Relaxed structures from a DFT study of a free-standing (100) film of 5 cation layers cut from body-centred tetragonal (P42/mnm) AlN; indexed on a 5.3 × 5.3 × 3.1 Å cell, bare

They can include metastable forms, forms that only their symmetry keeps from distorting, and reference structures, such as a clean host or a free molecule. Many lattices were held, and may come from another functional. Learned potentials proposed many of the starting structures, and made any amorphous part.

A film (10 Al and 10 N atoms), relaxed in r2SCAN+rVV10:
20
Lattice="3.0968 0 0 0 5.2741 0 0 0 24.9" pbc="T T F"
N 1.544 4.344 6.979
Al 1.544 0.815 7.149
N 3.092 1.696 7.532
Al 3.092 3.605 7.551
Al 3.092 1.752 9.486
N 3.092 3.605 9.529
N 1.544 0.974 10.144
Al 1.544 4.343 10.208
Al 1.544 0.951 12.068
N 1.544 4.332 12.131
N 3.092 1.695 12.77
Al 3.092 3.588 12.832
Al 3.092 1.706 14.692
N 3.092 3.611 14.756
N 1.544 0.968 15.372
Al 1.544 4.389 15.414
Al 1.544 0.968 17.349
N 1.544 4.334 17.368
Al 3.092 3.452 17.751
N 3.092 1.707 17.921
